Relaxed structures from a DFT study of these cases:
- tricarbonyl(trimethylenemethane)ruthenium adsorbed on a full inhibitor layer of trimethoxy(phenyl)silane (bound by SiPh(OMe)3 + H* → SiC8H11O2* + CH4O; 2.1 per nm²) on amorphous SiO2 with 4.1 OH per nm²
- the reaction O-H* + Ru(tmm)(CO)3 → O-Ru(CO)3(tmm·H)* (Ru(tmm)(CO)3 = tricarbonyl(trimethylenemethane)ruthenium) at a full inhibitor layer of trimethoxy(phenyl)silane (bound by SiPh(OMe)3 + H* → SiC8H11O2* + CH4O; 2.1 per nm²) on amorphous SiO2 with 4.1 OH per nm²
- the reaction [C8H11O2Si]* + Ru(tmm)(CO)3 → [C8H11O2Si]Ru(tmm)(CO)2* + CO (Ru(tmm)(CO)3 = tricarbonyl(trimethylenemethane)ruthenium) at a full inhibitor layer of trimethoxy(phenyl)silane (bound by SiPh(OMe)3 + H* → SiC8H11O2* + CH4O; 2.1 per nm²) on amorphous SiO2 with 4.1 OH per nm²
- the reaction Ru(tmm)(CO)3 → Ru(tmm)(CO)2* + CO (Ru(tmm)(CO)3 = tricarbonyl(trimethylenemethane)ruthenium) at a full inhibitor layer of trimethoxy(phenyl)silane (bound by SiPh(OMe)3 + H* → SiC8H11O2* + CH4O; 2.1 per nm²) on amorphous SiO2 with 4.1 OH per nm²
- tricarbonyl(trimethylenemethane)ruthenium adsorbed on a full inhibitor layer of trimethoxy(phenyl)silane (bound by SiPh(OMe)3 + H* → SiC8H11O2* + CH4O; 2.1 per nm²), less one molecule per cell, on amorphous SiO2 with 4.1 OH per nm²
- the reaction O-H* + Ru(tmm)(CO)3 → O-Ru(CO)3(tmm·H)* (Ru(tmm)(CO)3 = tricarbonyl(trimethylenemethane)ruthenium) at a full inhibitor layer of trimethoxy(phenyl)silane (bound by SiPh(OMe)3 + H* → SiC8H11O2* + CH4O; 2.1 per nm²), less one molecule per cell, on amorphous SiO2 with 4.1 OH per nm²
- the reaction Ru(tmm)(CO)3 → Ru(tmm)(CO)2* + CO (Ru(tmm)(CO)3 = tricarbonyl(trimethylenemethane)ruthenium) at a full inhibitor layer of trimethoxy(phenyl)silane (bound by SiPh(OMe)3 + H* → SiC8H11O2* + CH4O; 2.1 per nm²), less one molecule per cell, on amorphous SiO2 with 4.1 OH per nm²
- the reaction [C8H11O2Si]* + Ru(tmm)(CO)3 → [C8H11O2Si]Ru(tmm)(CO)2* + CO (Ru(tmm)(CO)3 = tricarbonyl(trimethylenemethane)ruthenium) at a full inhibitor layer of trimethoxy(phenyl)silane (bound by SiPh(OMe)3 + H* → SiC8H11O2* + CH4O; 2.1 per nm²), less one molecule per cell, on amorphous SiO2 with 4.1 OH per nm²

They can include metastable forms and reference structures, such as a clean host or a free molecule. Learned potentials proposed many of the starting structures, and made any amorphous part.

A slab (C31H48O69RuSi32), relaxed in r2SCAN+rVV10 with the first 34 atoms held:
181
Lattice="12.0481 0 0 -0.1842 12.0409 0 0 0 32.5" pbc="T T F"
H 6.495 8.504 6
H 1.397 2.37 6.221
H 5.891 4.253 6.189
H 11.44 11.547 6.236
O 0.269 11.591 6.618
O 0.771 2.226 6.933
O 8.161 3.645 7.092
H 10.633 4.226 7.212
Si 6.606 3.958 7.436
Si 6.571 8.685 7.449
Si 0.771 0.764 7.654
O 7.192 10.182 7.744
H 2.94 4.14 7.884
Si 9.444 3.98 8.027
O 5.941 2.668 8.148
O 7.549 7.546 8.092
O 5.076 8.57 8.086
O 2.237 0.405 8.21
O 6.488 5.182 8.481
O 9.145 0.083 8.704
O 11.695 0.874 8.784
O 9.067 5.368 8.81
O 3.884 10.753 8.875
O 9.703 2.679 8.951
Si 7.654 6.183 8.968
Si 7.948 10.878 9.001
Si 3.326 0.06 9.347
Si 10.2 1.178 9.301
Si 4.285 9.267 9.312
O 8.806 9.659 9.647
O 2.968 8.441 9.835
O 6.863 11.426 10.101
O 5.329 9.28 10.562
O 2.308 11.819 10.685
Si 2.994 4.291 9.328
O 2.967 5.882 9.501
O 4.472 1.164 9.662
Si 5.359 2.521 9.666
O 4.363 3.744 9.99
O 1.772 3.559 10.107
O 7.327 6.447 10.528
Si 2.825 7.036 10.59
O 6.529 2.649 10.793
O 10.359 1.105 10.902
Si 9.187 9.475 11.216
O 1.375 6.855 11.301
O 10.679 10.005 11.443
Si 1.294 3.321 11.639
O 11.727 3.28 11.593
O 4.113 7.045 11.594
Si 7.099 11.503 11.705
O 9.048 3.17 11.801
O 9.008 7.969 11.751
Si 10.456 2.348 11.95
Si 4.977 8.397 11.923
O 7.973 0.872 11.99
Si 7.604 2.439 11.994
Si 7.683 7.058 11.977
Si 2 0.308 12.123
O 8.153 10.351 12.11
O 1.974 1.942 12.201
O 0.31 11.841 12.323
O 6.408 7.93 12.521
O 1.729 4.615 12.553
Si 11.447 10.587 12.736
O 5.861 11.38 12.74
Si 1.165 6.141 12.75
O 4.015 9.282 12.873
O 8.026 5.923 13.061
O 0.336 9.362 13.216
O 2.734 11.642 13.259
O 10.761 1.762 13.419
O 11.729 6.096 13.406
O 7.056 2.743 13.488
H 3.863 5.306 13.543
H 5.607 5.012 13.6
O 1.946 7.181 13.744
O 10.368 11.165 13.813
Si 3.365 10.308 13.947
C 4.688 5.034 14.19
Si 1.161 8.508 14.32
H 7.833 10.2 14.271
Si 10.262 0.614 14.44
H 0.654 3.142 14.382
Si 5.93 11.345 14.397
H 4.511 4.032 14.598
O 9.349 4.254 14.612
Si 8.592 5.685 14.564
O 8.697 0.897 14.673
Si 7.398 1.858 14.839
Si 11.308 6.553 14.939
O 9.715 6.82 14.924
O 2.284 9.523 14.876
O 7.111 10.359 14.891
O 4.525 10.777 14.948
O 6.177 0.8 14.99
H 2.106 2.39 15.079
H 1.928 4.151 15.111
C 1.386 3.204 15.19
O 4.768 6.006 15.235
O 0.047 7.931 15.338
H 9.377 3.825 15.483
O 7.406 5.813 15.636
O 11.043 0.711 15.836
H 1.321 0.516 15.914
O 11.78 5.481 16.025
O 7.596 2.742 16.149
H 4.755 8.579 16.17
H 9.324 9.242 16.179
Si 5.948 5.888 16.344
O 0.736 3.074 16.438
H 6.903 3.339 16.52
C 1.695 0.312 16.916
O 10.888 10.365 16.934
H 2.05 11.407 16.934
Si 11.937 4.283 17.114
O 5.87 4.43 17.118
C 9.872 9.388 17.111
H 8.072 11.674 17.085
H 2.342 1.128 17.23
H 3.812 4.058 17.171
C 5.204 8.487 17.151
Si 10.94 11.952 17.262
H 10.35 8.447 17.387
O 10.463 3.676 17.455
C 5.814 7.285 17.524
H 1.611 6.667 17.719
H 4.705 10.496 17.712
C 4.699 3.958 17.802
H 9.235 5.328 17.809
O 0.592 0.244 17.852
H 0.946 9.35 17.918
H 9.168 9.675 17.897
C 8.458 0.185 18
H 4.86 2.908 18.045
C 5.176 9.569 18.022
C 9.521 4.376 18.271
H 6.37 0.421 18.431
C 9.776 0.456 18.392
H 8.64 3.745 18.367
C 0.823 4.859 18.597
C 1.637 5.998 18.574
H 4.543 4.525 18.721
H 2.629 9.183 18.661
C 7.381 0.628 18.757
C 6.382 7.189 18.802
C 1.589 9.453 18.787
H 6.855 6.263 19.116
H 9.937 4.574 19.263
C 5.748 9.461 19.285
H 11.019 9.713 19.408
C 9.977 1.177 19.573
C 2.491 6.283 19.635
H 3.127 7.159 19.597
C 3.128 0.17 19.654
O 4.201 0.603 19.662
C 0.885 4.022 19.721
C 6.348 8.268 19.677
H 0.275 3.124 19.758
Ru 1.256 11.418 19.829
C 7.601 1.34 19.929
H 10.985 1.398 19.897
H 5.739 10.309 19.96
C 1.005 9.381 20.084
C 11.718 9.856 20.221
C 8.903 1.612 20.338
H 6.757 1.677 20.52
C 2.533 5.443 20.74
H 6.796 8.187 20.659
C 1.724 4.311 20.788
H 2.939 9.596 21.065
C 1.883 9.835 21.139
C 0.892 0.581 21.16
H 11.295 9.922 21.215
H 9.085 2.162 21.255
H 1.749 3.653 21.648
H 3.198 5.67 21.566
C 8.343 10.589 21.743
O 0.594 1.235 22.065
H 1.491 9.892 22.148
O 9.092 10.998 22.477

A slab (C30H48O68RuSi32), relaxed in r2SCAN+rVV10 with the first 34 atoms held:
179
Lattice="12.0481 0 0 -0.1842 12.0409 0 0 0 32.5" pbc="T T F"
H 6.495 8.504 6
H 1.397 2.37 6.221
H 5.891 4.253 6.189
H 11.44 11.547 6.236
O 0.269 11.591 6.618
O 0.771 2.226 6.933
O 8.161 3.645 7.092
H 10.633 4.226 7.212
Si 6.606 3.958 7.436
Si 6.571 8.685 7.449
Si 0.771 0.764 7.654
O 7.192 10.182 7.744
H 2.94 4.14 7.884
Si 9.444 3.98 8.027
O 5.941 2.668 8.148
O 7.549 7.546 8.092
O 5.076 8.57 8.086
O 2.237 0.405 8.21
O 6.488 5.182 8.481
O 9.145 0.083 8.704
O 11.695 0.874 8.784
O 9.067 5.368 8.81
O 3.884 10.753 8.875
O 9.703 2.679 8.951
Si 7.654 6.183 8.968
Si 7.948 10.878 9.001
Si 3.326 0.06 9.347
Si 10.2 1.178 9.301
Si 4.285 9.267 9.312
O 8.806 9.659 9.647
O 2.968 8.441 9.835
O 6.863 11.426 10.101
O 5.329 9.28 10.562
O 2.308 11.819 10.685
Si 2.995 4.291 9.327
O 2.968 5.881 9.501
O 4.472 1.163 9.661
Si 5.359 2.519 9.666
O 4.363 3.742 9.991
O 1.768 3.56 10.099
O 7.333 6.442 10.532
Si 2.824 7.036 10.589
O 6.53 2.642 10.793
O 10.355 1.104 10.903
Si 9.186 9.474 11.216
O 1.37 6.859 11.295
O 10.676 10.009 11.444
Si 1.291 3.323 11.63
O 11.724 3.28 11.59
O 4.111 7.044 11.593
Si 7.096 11.502 11.704
O 9.044 3.169 11.799
O 9.01 7.969 11.753
Si 10.452 2.349 11.949
Si 4.977 8.395 11.923
O 7.967 0.869 12.01
Si 7.601 2.439 11.999
Si 7.687 7.055 11.982
Si 1.996 0.309 12.121
O 8.149 10.348 12.107
O 1.973 1.944 12.19
O 0.307 11.844 12.329
O 1.728 4.62 12.541
O 6.409 7.926 12.52
Si 1.162 6.145 12.744
Si 11.433 10.596 12.742
O 5.851 11.371 12.728
O 4.012 9.281 12.871
O 8.033 5.928 13.074
O 0.314 9.37 13.236
O 2.731 11.644 13.257
O 10.758 1.769 13.421
O 11.731 6.09 13.411
O 7.05 2.76 13.488
H 5.576 5.092 13.507
H 3.818 5.283 13.565
O 1.939 7.19 13.735
O 10.34 11.179 13.803
Si 3.364 10.309 13.943
C 4.7 5.08 14.159
H 0.709 3.044 14.282
Si 1.155 8.511 14.324
H 7.829 10.203 14.25
Si 10.253 0.628 14.447
Si 5.927 11.35 14.385
H 4.612 4.082 14.604
O 9.33 4.231 14.615
Si 8.595 5.672 14.577
O 8.701 0.946 14.716
Si 7.38 1.884 14.848
Si 11.323 6.54 14.949
O 2.282 9.527 14.873
O 7.12 10.377 14.88
O 4.525 10.78 14.941
O 6.171 0.807 14.965
O 9.729 6.792 14.955
H 2.138 2.331 15.056
C 1.395 3.129 15.124
H 1.917 4.089 15.069
O 4.796 6.09 15.168
O 0.052 7.924 15.348
H 9.489 3.863 15.504
O 7.411 5.817 15.651
O 11.064 0.684 15.828
H 1.358 0.45 15.927
O 11.824 5.47 16.03
H 4.77 8.644 16.136
H 9.367 9.273 16.125
O 7.504 2.76 16.171
O 0.678 2.989 16.332
Si 5.937 5.943 16.315
H 6.797 3.352 16.513
C 1.719 0.26 16.936
H 3.755 3.963 17.028
Si 11.908 4.195 17.038
O 10.914 10.357 16.973
H 2.053 11.343 16.979
O 5.774 4.496 17.099
C 5.191 8.541 17.128
C 9.875 9.394 17.083
H 8.082 11.667 17.116
H 2.386 1.067 17.238
O 10.383 3.648 17.272
Si 10.955 11.952 17.264
H 10.327 8.44 17.36
C 5.797 7.337 17.5
H 4.657 10.536 17.704
C 4.555 4.118 17.757
H 9.192 5.274 17.815
H 9.143 9.675 17.845
O 0.608 0.237 17.864
C 8.478 0.179 18.027
H 0.92 9.294 18.018
C 5.126 9.608 18.014
C 9.492 4.289 18.192
H 4.742 3.189 18.294
H 8.612 3.658 18.289
C 9.799 0.478 18.391
H 0.739 6.761 18.436
H 6.396 0.372 18.505
H 4.244 4.889 18.467
C 0.776 4.607 18.586
C 7.41 0.597 18.811
C 6.324 7.224 18.794
H 2.565 9.087 18.836
C 1.531 9.403 18.909
H 1.072 2.508 19.016
C 1.097 5.904 18.998
H 6.789 6.294 19.109
H 9.967 4.407 19.169
C 1.284 3.527 19.328
C 5.652 9.481 19.295
H 10.952 9.776 19.416
C 10.011 1.213 19.561
C 3.109 0.129 19.731
C 6.249 8.286 19.686
O 4.191 0.54 19.754
H 11.018 1.486 19.849
Ru 1.213 11.418 19.876
C 7.642 1.302 19.984
H 5.601 10.315 19.985
C 1.897 6.116 20.117
C 0.895 9.402 20.184
C 11.619 9.919 20.256
C 8.947 1.611 20.359
C 2.077 3.738 20.448
H 2.143 7.125 20.419
H 6.806 1.614 20.6
H 6.655 8.185 20.685
C 2.383 5.036 20.843
H 2.459 2.893 21.007
C 0.813 0.578 21.193
H 2.8 9.593 21.226
H 11.154 10.033 21.227
H 9.138 2.17 21.268
C 1.75 9.864 21.256
H 3.006 5.205 21.713
O 0.48 1.193 22.111
H 1.326 9.965 22.248

A slab (C23H38O67RuSi31), relaxed in r2SCAN+rVV10 with the first 34 atoms held:
160
Lattice="12.0481 0 0 -0.1842 12.0409 0 0 0 32.5" pbc="T T F"
H 6.495 8.504 6
H 1.397 2.37 6.221
H 5.891 4.253 6.189
H 11.44 11.547 6.236
O 0.269 11.591 6.618
O 0.771 2.226 6.933
O 8.161 3.645 7.092
H 10.633 4.226 7.212
Si 6.606 3.958 7.436
Si 6.571 8.685 7.449
Si 0.771 0.764 7.654
O 7.192 10.182 7.744
H 2.94 4.14 7.884
Si 9.444 3.98 8.027
O 5.941 2.668 8.148
O 7.549 7.546 8.092
O 5.076 8.57 8.086
O 2.237 0.405 8.21
O 6.488 5.182 8.481
O 9.145 0.083 8.704
O 11.695 0.874 8.784
O 9.067 5.368 8.81
O 3.884 10.753 8.875
O 9.703 2.679 8.951
Si 7.654 6.183 8.968
Si 7.948 10.878 9.001
Si 3.326 0.06 9.347
Si 10.2 1.178 9.301
Si 4.285 9.267 9.312
O 8.806 9.659 9.647
O 2.968 8.441 9.835
O 6.863 11.426 10.101
O 5.329 9.28 10.562
O 2.308 11.819 10.685
Si 2.999 4.293 9.333
O 2.986 5.886 9.487
O 4.472 1.164 9.661
Si 5.361 2.517 9.666
O 4.371 3.744 9.993
O 1.785 3.58 10.142
O 7.327 6.456 10.524
Si 2.843 7.03 10.588
O 6.53 2.632 10.8
O 10.359 1.098 10.901
Si 9.207 9.49 11.21
O 1.405 6.816 11.315
O 10.684 10.055 11.446
O 11.731 3.269 11.591
O 4.138 7.037 11.579
Si 1.296 3.315 11.668
O 9.04 7.978 11.724
Si 7.104 11.487 11.707
O 9.049 3.167 11.791
Si 10.457 2.343 11.946
Si 4.986 8.394 11.923
O 7.978 0.855 12.012
Si 7.616 2.423 11.99
Si 7.7 7.091 11.956
Si 2.03 0.302 12.138
O 8.168 10.348 12.109
O 1.984 1.935 12.211
O 0.351 11.82 12.385
O 6.432 7.962 12.508
O 1.72 4.586 12.614
O 5.875 11.345 12.749
Si 1.191 6.122 12.775
Si 11.446 10.589 12.766
O 4.006 9.267 12.864
H 5.692 4.865 13.002
O 8.052 5.967 13.044
H 3.923 4.832 13.094
O 0.275 9.311 13.226
O 2.808 11.659 13.249
O 10.727 1.761 13.416
O 11.75 6.099 13.428
O 7.088 2.723 13.493
C 4.837 4.82 13.677
O 1.967 7.183 13.75
Si 3.391 10.305 13.945
O 10.383 11.169 13.862
H 4.888 3.885 14.243
Si 1.172 8.506 14.308
H 7.926 10.239 14.334
Si 5.955 11.295 14.405
Si 10.294 0.627 14.484
O 4.826 5.951 14.546
Si 8.56 5.848 14.58
O 8.731 0.929 14.782
Si 7.389 1.828 14.838
H 2.732 2.408 14.83
O 9.21 4.393 14.817
O 2.256 9.565 14.837
Si 11.317 6.568 14.945
O 9.747 6.925 14.885
O 7.157 10.343 14.906
O 6.185 0.764 14.981
O 4.564 10.711 14.958
H 1.381 1.328 15.267
O 1.026 3.356 15.449
O 0.107 7.912 15.378
C 1.913 2.242 15.531
H 8.773 3.835 15.485
O 7.343 6.177 15.58
O 11.145 0.68 15.843
Si 5.753 6.062 15.872
O 7.489 2.791 16.131
O 11.685 5.474 16.06
H 6.777 3.448 16.345
H 11.045 1.505 16.365
H 2.323 2.127 16.538
H 3.624 4.283 16.454
H 3.074 6.987 16.507
H 10.232 9.684 16.458
Si 0.18 4.062 16.63
O 5.673 4.617 16.69
C 5.139 7.498 16.835
O 10.96 3.086 17.021
C 3.76 7.679 16.988
C 4.42 4.131 17.188
H 7.077 8.32 17.295
H 8.723 10.334 17.283
H 4.526 3.064 17.382
C 6.005 8.427 17.423
C 9.65 9.778 17.367
H 11.677 8.074 17.611
O 1.213 11.55 17.624
C 3.256 8.745 17.72
H 9.655 4.525 17.778
H 2.184 8.878 17.82
H 9.185 2.829 18.014
C 10.02 3.522 18.018
H 1.246 6.498 17.956
H 4.157 4.646 18.114
C 5.501 9.505 18.139
C 1.13 4.365 18.188
C 0.328 11.091 18.188
C 4.128 9.662 18.293
C 9.775 8.77 18.371
C 11.08 8.201 18.503
C 1.504 5.653 18.583
H 6.177 10.238 18.564
H 1.176 2.281 18.761
H 3.736 10.51 18.843
C 1.471 3.293 19.027
H 10.49 3.532 19.003
Ru 10.898 10.34 19.152
H 11.27 7.513 19.319
C 10.022 11.987 19.549
C 9.123 9.053 19.614
H 8.18 9.584 19.601
O 9.626 0.901 19.802
C 2.198 5.871 19.768
H 2.483 6.879 20.048
C 2.17 3.504 20.208
H 9.275 8.378 20.447
C 2.532 4.795 20.581
H 2.426 2.664 20.843
C 11.807 10.137 20.82
H 3.074 4.96 21.505
O 0.302 9.975 21.815

A slab (C23H38O67RuSi31), relaxed in r2SCAN+rVV10 with the first 34 atoms held:
160
Lattice="12.0481 0 0 -0.1842 12.0409 0 0 0 32.5" pbc="T T F"
H 6.495 8.504 6
H 1.397 2.37 6.221
H 5.891 4.253 6.189
H 11.44 11.547 6.236
O 0.269 11.591 6.618
O 0.771 2.226 6.933
O 8.161 3.645 7.092
H 10.633 4.226 7.212
Si 6.606 3.958 7.436
Si 6.571 8.685 7.449
Si 0.771 0.764 7.654
O 7.192 10.182 7.744
H 2.94 4.14 7.884
Si 9.444 3.98 8.027
O 5.941 2.668 8.148
O 7.549 7.546 8.092
O 5.076 8.57 8.086
O 2.237 0.405 8.21
O 6.488 5.182 8.481
O 9.145 0.083 8.704
O 11.695 0.874 8.784
O 9.067 5.368 8.81
O 3.884 10.753 8.875
O 9.703 2.679 8.951
Si 7.654 6.183 8.968
Si 7.948 10.878 9.001
Si 3.326 0.06 9.347
Si 10.2 1.178 9.301
Si 4.285 9.267 9.312
O 8.806 9.659 9.647
O 2.968 8.441 9.835
O 6.863 11.426 10.101
O 5.329 9.28 10.562
O 2.308 11.819 10.685
Si 3.017 4.302 9.329
O 3.04 5.897 9.462
O 4.472 1.162 9.659
Si 5.367 2.511 9.671
O 4.377 3.738 9.995
O 1.793 3.628 10.154
O 7.316 6.452 10.524
Si 2.858 7.024 10.572
O 6.516 2.618 10.825
O 10.34 1.095 10.9
Si 9.188 9.471 11.213
O 1.406 6.793 11.257
O 10.674 10.012 11.442
O 11.706 3.279 11.534
O 4.126 7.041 11.595
Si 1.268 3.332 11.658
O 9.012 7.962 11.741
Si 7.1 11.486 11.709
O 9.027 3.171 11.778
Si 10.437 2.358 11.922
Si 4.977 8.403 11.925
O 7.969 0.852 12.038
Si 7.602 2.421 12.022
Si 7.676 7.068 11.969
Si 1.99 0.313 12.118
O 8.159 10.342 12.105
O 1.955 1.95 12.207
O 0.297 11.857 12.31
O 6.408 7.943 12.521
O 1.635 4.592 12.65
Si 1.131 6.149 12.721
Si 11.436 10.605 12.733
O 5.861 11.337 12.738
O 3.991 9.278 12.861
O 8 5.926 13.051
O 0.339 9.38 13.191
O 11.653 6.217 13.276
O 2.722 11.649 13.257
O 10.744 1.799 13.393
H 5.591 5.01 13.422
O 7.11 2.728 13.536
H 3.82 4.966 13.491
O 1.918 7.179 13.72
O 10.371 11.179 13.827
Si 3.36 10.314 13.937
C 4.728 4.875 14.078
Si 1.149 8.516 14.29
Si 5.948 11.299 14.396
Si 10.345 0.646 14.455
H 4.775 3.87 14.512
H 7.942 10.269 14.48
Si 8.53 5.739 14.572
O 9.232 4.288 14.67
O 8.792 0.913 14.81
Si 11.261 6.595 14.831
Si 7.449 1.831 14.884
H 2.137 2.257 14.904
O 9.677 6.858 14.91
O 2.272 9.523 14.861
O 7.083 10.278 14.914
O 4.526 10.766 14.936
O 6.239 0.757 14.965
O 4.699 5.875 15.097
O 0.025 7.937 15.301
H 2.339 3.937 15.438
H 9.418 3.967 15.571
O 7.331 5.965 15.617
O 11.303 0.724 15.744
C 2.021 2.938 15.747
O 11.795 5.423 15.787
H 11.805 1.557 15.886
H 3.973 8.163 16.017
O 0.642 2.935 16.136
O 7.536 2.686 16.231
Si 5.842 5.93 16.25
H 6.87 3.349 16.521
H 2.641 2.599 16.579
Si 11.956 4.225 16.845
C 4.468 8.273 16.973
O 5.872 4.518 17.111
O 10.442 3.719 17.174
H -0.096 11.004 17.272
C 5.437 7.341 17.353
H 9.544 11.482 17.368
H 1.262 6.774 17.481
H 3.389 10.055 17.48
H 0.524 9.307 17.644
C 10.417 9.506 17.554
H 3.857 4.505 17.684
C 11.75 10.013 17.658
C 9.382 10.475 17.734
C 4.131 9.334 17.805
H 8.354 10.135 17.784
H 10.654 1.831 18.032
C 4.833 4.151 18.025
H 9.044 2.567 18.113
H 4.819 3.063 18.097
C 10.11 2.763 18.192
H 10.981 7.513 18.204
C 10.19 8.253 18.202
C 0.927 4.795 18.27
C 1.467 6.088 18.298
H 9.175 7.875 18.255
C 6.053 7.489 18.603
H 6.803 6.772 18.928
H 5.035 4.578 19.008
C 4.753 9.467 19.04
H 10.349 3.166 19.178
H 0.853 2.906 19.323
C 1.238 3.921 19.322
C 2.277 6.501 19.349
H 2.698 7.499 19.35
C 5.712 8.542 19.443
Ru 10.596 9.988 19.575
H 4.49 10.29 19.695
C 11.023 11.763 20.119
O 11.496 0.787 20.434
C 2.038 4.337 20.379
C 2.553 5.629 20.394
H 6.192 8.644 20.408
C -0.114 9.145 20.648
C 9.15 9.719 20.795
H 2.258 3.653 21.191
H 3.177 5.956 21.218
O 0.702 8.647 21.277
O 8.281 9.556 21.525

A slab (C23H38O67RuSi31), relaxed in r2SCAN+rVV10 with the first 34 atoms held:
160
Lattice="12.0481 0 0 -0.1842 12.0409 0 0 0 32.5" pbc="T T F"
H 6.495 8.504 6
H 1.397 2.37 6.221
H 5.891 4.253 6.189
H 11.44 11.547 6.236
O 0.269 11.591 6.618
O 0.771 2.226 6.933
O 8.161 3.645 7.092
H 10.633 4.226 7.212
Si 6.606 3.958 7.436
Si 6.571 8.685 7.449
Si 0.771 0.764 7.654
O 7.192 10.182 7.744
H 2.94 4.14 7.884
Si 9.444 3.98 8.027
O 5.941 2.668 8.148
O 7.549 7.546 8.092
O 5.076 8.57 8.086
O 2.237 0.405 8.21
O 6.488 5.182 8.481
O 9.145 0.083 8.704
O 11.695 0.874 8.784
O 9.067 5.368 8.81
O 3.884 10.753 8.875
O 9.703 2.679 8.951
Si 7.654 6.183 8.968
Si 7.948 10.878 9.001
Si 3.326 0.06 9.347
Si 10.2 1.178 9.301
Si 4.285 9.267 9.312
O 8.806 9.659 9.647
O 2.968 8.441 9.835
O 6.863 11.426 10.101
O 5.329 9.28 10.562
O 2.308 11.819 10.685
Si 3.014 4.299 9.329
O 3.029 5.894 9.465
O 4.471 1.163 9.659
Si 5.366 2.512 9.672
O 4.376 3.739 9.993
O 1.791 3.62 10.152
O 7.322 6.447 10.528
Si 2.853 7.025 10.572
O 6.512 2.62 10.831
O 10.34 1.095 10.9
Si 9.19 9.47 11.212
O 1.401 6.803 11.261
O 10.683 9.999 11.434
O 11.703 3.278 11.538
O 4.124 7.039 11.592
Si 1.265 3.329 11.657
O 9.011 7.963 11.744
Si 7.1 11.486 11.707
O 9.024 3.17 11.783
Si 10.435 2.355 11.925
Si 4.975 8.4 11.922
O 7.969 0.852 12.036
Si 7.6 2.42 12.027
Si 7.677 7.068 11.974
Si 1.992 0.311 12.12
O 8.162 10.346 12.101
O 1.951 1.948 12.209
O 0.302 11.846 12.308
O 6.405 7.94 12.52
O 1.633 4.596 12.643
Si 1.128 6.152 12.722
Si 11.44 10.594 12.726
O 5.852 11.343 12.726
O 3.986 9.274 12.858
O 8.004 5.939 13.07
O 0.333 9.371 13.207
O 11.652 6.223 13.283
O 2.725 11.647 13.26
O 10.74 1.797 13.397
O 7.113 2.717 13.545
H 3.841 5.028 13.494
H 5.612 5.041 13.466
O 1.918 7.174 13.727
O 10.365 11.172 13.804
Si 3.359 10.308 13.937
C 4.733 4.901 14.099
Si 1.152 8.509 14.304
Si 5.945 11.292 14.384
Si 10.351 0.632 14.452
H 4.753 3.883 14.502
H 7.967 10.339 14.492
Si 8.525 5.75 14.594
O 9.207 4.292 14.691
O 8.794 0.884 14.801
Si 11.274 6.587 14.844
Si 7.459 1.811 14.887
O 9.689 6.853 14.937
O 2.275 9.52 14.867
O 7.083 10.256 14.865
O 4.532 10.749 14.935
O 6.244 0.742 14.967
H 2.222 3.711 14.998
H 2.171 1.941 15.127
O 4.696 5.868 15.149
O 0.032 7.932 15.324
H 9.409 3.965 15.587
O 7.325 6.006 15.635
O 11.324 0.687 15.728
C 2.009 2.875 15.665
O 11.824 5.405 15.78
H 11.803 1.531 15.888
H 9.45 9.135 16.045
O 0.643 2.903 16.089
H 4.123 8.278 16.085
O 7.556 2.651 16.242
Si 5.848 5.909 16.291
H 10.857 10.264 16.416
H 2.673 2.914 16.53
H 6.904 3.331 16.526
C 9.896 9.864 16.709
Si 11.962 4.183 16.814
O 10.449 3.66 17.111
O 5.914 4.475 17.113
C 4.519 8.263 17.091
H 7.367 9.298 17.371
C 5.402 7.246 17.47
C 9.05 10.652 17.549
H 1.083 6.764 17.701
H 3.456 10.03 17.676
H 4.738 2.962 17.848
H 3.921 4.544 17.751
C 4.862 4.038 17.978
C 4.137 9.249 17.993
C 7.88 9.99 18.026
H 8.968 2.766 18.183
C 10.019 3.011 18.31
C 0.923 4.69 18.27
O 9.384 6.251 18.276
H 10.696 11.863 18.25
C 1.373 6.007 18.423
H 10.579 2.087 18.465
C 9.555 7.362 18.505
C 9.744 11.432 18.529
C 5.885 7.235 18.785
H 7.268 10.486 18.769
Ru 9.825 9.222 18.851
H 5.128 4.249 19.015
H 1.016 2.698 19.104
H 6.573 6.457 19.102
C 11.718 9.207 19.111
C 1.334 3.731 19.209
H 10.152 3.675 19.166
O 0.807 9.293 19.23
C 4.625 9.221 19.294
H 9.166 11.965 19.275
C 2.208 6.355 19.479
H 2.564 7.373 19.57
C 5.499 8.214 19.692
H 4.322 9.985 20.002
C 2.155 4.081 20.273
C 2.594 5.394 20.405
H 5.887 8.198 20.704
C 9.27 9.198 20.68
H 2.458 3.33 20.993
H 3.247 5.669 21.226
O 8.889 9.206 21.762
